Relaxed crystal structures

Ti3GeO8 (C2/m), relaxed in HSE06:
{"group": "C2/m", "cell": {"a": 10.251, "b": 3.729, "c": 14.739, "beta": 109.15}, "sites": [["Ge", "4i", 0.9753, 0, 0.0913], ["Ti", "4i", 0.2887, 0, 0.1541], ["Ti", "4i", 0.216, 0, 0.3394], ["Ti", "4i", 0.5316, 0, 0.4075], ["O", "4i", 0.8279, 0, 0.1408], ["O", "4i", 0.1222, 0, 0.0415], ["O", "4i", 0.1273, 0, 0.2041], ["O", "4i", 0.4432, 0, 0.1016], ["O", "4i", 0.0627, 0, 0.394], ["O", "4i", 0.3721, 0, 0.2897], ["O", "4i", 0.3759, 0, 0.4569], ["O", "4i", 0.685, 0, 0.3532]]}

KSb3O8 (P-3m1), relaxed in HSE06:
{"group": "P-3m1", "cell": {"a": 6.15, "c": 5.908}, "sites": [["K", "1b", 0, 0, 0.5], ["Sb", "3e", 0.5, 0, 0], ["O", "2d", "1/3", "2/3", 0.1888], ["O", "6i", 0.1826, 0.8174, 0.8329]]}

NaNb3O8 (Pmmn), relaxed in HSE06:
{"group": "Pmmn", "origin": 2, "cell": {"a": 3.772, "b": 8.793, "c": 10.322}, "sites": [["Na", "2b", 0.25, 0.75, 0.4337], ["Nb", "2a", 0.25, 0.25, 0.0179], ["Nb", "4e", 0.75, 0.4429, 0.2467], ["O", "2b", 0.75, 0.25, 0.0756], ["O", "2b", 0.75, 0.25, 0.3399], ["O", "4e", 0.25, 0.4104, 0.1935], ["O", "4e", 0.75, 0.5754, 0.3713], ["O", "4e", 0.75, 0.5936, 0.0937]]}

KNb3O8 (P21/m), relaxed in HSE06:
{"group": "P2_1/m", "cell": {"a": 10.445, "b": 3.812, "c": 9.218, "beta": 99.81}, "sites": [["K", "2e", 0.1951, 0.75, 0.525], ["Nb", "2e", 0.0203, 0.25, 0.1591], ["Nb", "2e", 0.382, 0.25, 0.2456], ["Nb", "2e", 0.3605, 0.75, 0.9365], ["O", "2e", 0.0016, 0.75, 0.1008], ["O", "2e", 0.0267, 0.25, 0.35], ["O", "2e", 0.2017, 0.25, 0.1603], ["O", "2e", 0.1905, 0.75, 0.8759], ["O", "2e", 0.4051, 0.25, 0.9856], ["O", "2e", 0.5784, 0.25, 0.2393], ["O", "2e", 0.3852, 0.75, 0.1759], ["O", "2e", 0.3663, 0.25, 0.4288]]}

CsNb3O8 (P21/m), relaxed in HSE06:
{"group": "P2_1/m", "cell": {"a": 10.518, "b": 3.823, "c": 10.016, "beta": 99.86}, "sites": [["Cs", "2e", 0.209, 0.75, 0.5245], ["Nb", "2e", 0.0182, 0.25, 0.1478], ["Nb", "2e", 0.3811, 0.25, 0.2237], ["Nb", "2e", 0.3604, 0.75, 0.9417], ["O", "2e", 0.0011, 0.75, 0.0932], ["O", "2e", 0.0194, 0.25, 0.3224], ["O", "2e", 0.2003, 0.25, 0.1553], ["O", "2e", 0.1915, 0.75, 0.8889], ["O", "2e", 0.404, 0.25, 0.9867], ["O", "2e", 0.5773, 0.25, 0.2191], ["O", "2e", 0.3849, 0.75, 0.1604], ["O", "2e", 0.3798, 0.25, 0.3954]]}

KNb3O8 (Pmmn), relaxed in HSE06:
{"group": "Pmmn", "origin": 2, "cell": {"a": 3.791, "b": 9.012, "c": 10.939}, "sites": [["K", "2b", 0.25, 0.75, 0.4418], ["Nb", "2a", 0.25, 0.25, 0.0133], ["Nb", "4e", 0.75, 0.439, 0.228], ["O", "2b", 0.75, 0.25, 0.0655], ["O", "2b", 0.75, 0.25, 0.3127], ["O", "4e", 0.25, 0.4073, 0.1774], ["O", "4e", 0.75, 0.558, 0.3527], ["O", "4e", 0.75, 0.596, 0.0914]]}

CsNb3O8 (C2/m), relaxed in HSE06:
{"group": "C2/m", "cell": {"a": 19.71, "b": 3.819, "c": 10.483, "beta": 96.57}, "sites": [["Cs", "4i", 0.5327, 0.5, 0.2081], ["Nb", "4i", 0.3242, 0, 0.0127], ["Nb", "4i", 0.3648, 0, 0.3725], ["Nb", "4i", 0.2219, 0.5, 0.3638], ["O", "4i", 0.2966, 0.5, 0.9965], ["O", "4i", 0.4111, 0, -0.0052], ["O", "4i", 0.3304, 0, 0.1945], ["O", "4i", 0.1967, 0.5, 0.1972], ["O", "4i", 0.2443, 0, 0.4055], ["O", "4i", 0.3606, 0, 0.5694], ["O", "4i", 0.3327, 0.5, 0.3793], ["O", "4i", 0.4513, 0, 0.3622]]}

RbNb3O8 (P21/m), relaxed in HSE06:
{"group": "P2_1/m", "cell": {"a": 10.486, "b": 3.816, "c": 9.554, "beta": 99.78}, "sites": [["Rb", "2e", 0.2012, 0.75, 0.5249], ["Nb", "2e", 0.0193, 0.25, 0.1541], ["Nb", "2e", 0.3812, 0.25, 0.2357], ["Nb", "2e", 0.3606, 0.75, 0.9386], ["O", "2e", 0.0011, 0.75, 0.0974], ["O", "2e", 0.0231, 0.25, 0.3377], ["O", "2e", 0.2008, 0.25, 0.1581], ["O", "2e", 0.1913, 0.75, 0.8815], ["O", "2e", 0.4046, 0.25, 0.9859], ["O", "2e", 0.5774, 0.25, 0.2304], ["O", "2e", 0.3847, 0.75, 0.1687], ["O", "2e", 0.3718, 0.25, 0.4139]]}

CsNb3O8 (Cmcm), relaxed in HSE06:
{"group": "Cmcm", "cell": {"a": 3.799, "b": 22.608, "c": 9.171}, "sites": [["Cs", "4c", 0, 0.0124, 0.25], ["Nb", "4c", 0, 0.7551, 0.25], ["Nb", "8f", 0, 0.3587, 0.063], ["O", "4c", 0, 0.2798, 0.25], ["O", "4c", 0, 0.3991, 0.25], ["O", "8f", 0, 0.1658, 0.5951], ["O", "8f", 0, 0.2952, 0.5975], ["O", "8f", 0, 0.4209, 0.547]]}

CsNb3O8 (Pmmn), relaxed in HSE06:
{"group": "Pmmn", "origin": 2, "cell": {"a": 3.799, "b": 9.223, "c": 11.535}, "sites": [["Cs", "2b", 0.25, 0.75, 0.4541], ["Nb", "2a", 0.25, 0.25, 0.0087], ["Nb", "4e", 0.75, 0.4359, 0.2124], ["O", "2b", 0.75, 0.25, 0.0569], ["O", "2b", 0.75, 0.25, 0.2896], ["O", "4e", 0.25, 0.4049, 0.1635], ["O", "4e", 0.75, 0.5436, 0.3356], ["O", "4e", 0.75, 0.5983, 0.0899]]}

CsNb3O8 (Pnma), relaxed in HSE06:
{"group": "Pnma", "cell": {"a": 10.531, "b": 3.816, "c": 20.251}, "sites": [["Cs", "4c", 0.0829, 0.75, 0.2561], ["Nb", "4c", 0.9889, 0.25, 0.0722], ["Nb", "4c", 0.3401, 0.25, 0.1078], ["Nb", "4c", 0.372, 0.75, 0.9703], ["O", "4c", 0.9843, 0.75, 0.0456], ["O", "4c", 0.9649, 0.25, 0.1568], ["O", "4c", 0.1726, 0.25, 0.0769], ["O", "4c", 0.2104, 0.75, 0.9476], ["O", "4c", 0.4072, 0.25, 0.9937], ["O", "4c", 0.5413, 0.25, 0.1082], ["O", "4c", 0.3595, 0.75, 0.0779], ["O", "4c", 0.3213, 0.25, 0.1929]]}

CsNb3O8 (P-1), relaxed in HSE06:
{"group": "P-1", "cell": {"a": 10.502, "b": 7.609, "c": 10.691, "alpha": 100.29, "beta": 86.32, "gamma": 90}, "sites": [["Cs", "2i", 0.0968, 0.2451, 0.483], ["Cs", "2i", 0.3152, 0.7784, 0.61], ["Nb", "2i", -0.0144, 0.9111, 0.1399], ["Nb", "2i", -0.0146, 0.409, 0.1402], ["Nb", "2i", 0.3356, 0.9287, 0.2159], ["Nb", "2i", 0.3351, 0.4297, 0.216], ["Nb", "2i", 0.3725, 0.1123, 0.9486], ["Nb", "2i", 0.3725, 0.6118, 0.9482], ["O", "2i", 0.9832, 0.1466, 0.0839], ["O", "2i", 0.9804, 0.647, 0.0899], ["O", "2i", 0.9323, 0.9633, 0.3003], ["O", "2i", 0.9335, 0.4378, 0.3007], ["O", "2i", 0.1648, 0.9166, 0.1629], ["O", "2i", 0.1651, 0.4149, 0.1617], ["O", "2i", 0.2134, 0.0978, 0.906], ["O", "2i", 0.2131, 0.6051, 0.9063], ["O", "2i", 0.4064, 0.8729, 0.9923], ["O", "2i", 0.4061, 0.373, 0.9911], ["O", "2i", 0.5335, 0.931, 0.2048], ["O", "2i", 0.5332, 0.4219, 0.2048], ["O", "2i", 0.3509, 0.1643, 0.1562], ["O", "2i", 0.3529, 0.664, 0.156], ["O", "2i", 0.311, 0.971, 0.3801], ["O", "2i", 0.3098, 0.4699, 0.3802]]}

NaNb3O8 (P21/m), relaxed in r2SCANh:
{"group": "P2_1/m", "cell": {"a": 10.447, "b": 3.788, "c": 9.155, "beta": 91.57}, "sites": [["Na", "2e", 0.1483, 0.75, 0.4693], ["Nb", "2e", -0.0009, 0.25, 0.1585], ["Nb", "2e", 0.3469, 0.25, 0.2383], ["Nb", "2e", 0.368, 0.75, 0.9297], ["O", "2e", 0.9891, 0.75, 0.1006], ["O", "2e", -0.0033, 0.25, 0.3515], ["O", "2e", 0.1801, 0.25, 0.1464], ["O", "2e", 0.2044, 0.75, 0.8704], ["O", "2e", 0.4071, 0.25, 0.9828], ["O", "2e", 0.5424, 0.25, 0.2395], ["O", "2e", 0.3594, 0.75, 0.1702], ["O", "2e", 0.2975, 0.25, 0.4189]]}
